Relaxed crystal structures

Sc3O4 (Pm-3m), relaxed in r2SCAN:
{"group": "Pm-3m", "cell": {"a": 4.314}, "sites": [["Sc", "3c", 0, 0.5, 0.5], ["O", "1b", 0.5, 0.5, 0.5], ["O", "3d", 0.5, 0, 0]]}

Sc7O8 (Fm-3m), relaxed in r2SCAN:
{"group": "Fm-3m", "cell": {"a": 8.823}, "sites": [["Sc", "4b", 0.5, 0.5, 0.5], ["Sc", "24d", 0, 0.25, 0.25], ["O", "8c", 0.25, 0.25, 0.25], ["O", "24e", 0.2594, 0, 0]]}

Sc4O5 (I4/m), relaxed in PBEsol:
{"group": "I4/m", "cell": {"a": 6.9, "c": 4.309}, "sites": [["Sc", "8h", 0.3947, 0.2082, 0], ["O", "2b", 0, 0, 0.5], ["O", "8h", 0.1017, 0.3138, 0]]}

Sc2O (P-3m1), relaxed in PBEsol:
{"group": "P-3m1", "cell": {"a": 3.197, "c": 5.144}, "sites": [["O", "1a", 0, 0, 0], ["Sc", "2d", "1/3", "2/3", 0.2362]]}

Sc3O4 (Cmcm), relaxed in PBEsol:
{"group": "Cmcm", "cell": {"a": 2.979, "b": 10.143, "c": 10.081}, "sites": [["Sc", "4c", 0, 0.3751, 0.25], ["Sc", "8f", 0, 0.1284, 0.0731], ["O", "4c", 0, 0.0256, 0.25], ["O", "8f", 0, 0.2239, 0.6196], ["O", "4b", 0, 0.5, 0]]}

ScO (P63/mmc), relaxed in r2SCAN:
{"group": "P6_3/mmc", "cell": {"a": 3.097, "c": 5.323}, "sites": [["O", "2a", 0, 0, 0], ["Sc", "2c", "1/3", "2/3", 0.25]]}

ScO (P63/mmc), relaxed in PBEsol:
{"group": "P6_3/mmc", "cell": {"a": 3.078, "c": 5.272}, "sites": [["O", "2a", 0, 0, 0], ["Sc", "2c", "1/3", "2/3", 0.25]]}

ScO (P-6m2), relaxed in r2SCAN:
{"group": "P-6m2", "cell": {"a": 3.013, "c": 2.887}, "sites": [["Sc", "1a", 0, 0, 0], ["O", "1d", "1/3", "2/3", 0.5]]}

ScO (P63/mmc), relaxed in PBEsol:
{"group": "P6_3/mmc", "cell": {"a": 3.109, "c": 10.332}, "sites": [["Sc", "2a", 0, 0, 0], ["Sc", "2d", "1/3", "2/3", 0.75], ["O", "4f", "1/3", "2/3", 0.1186]]}
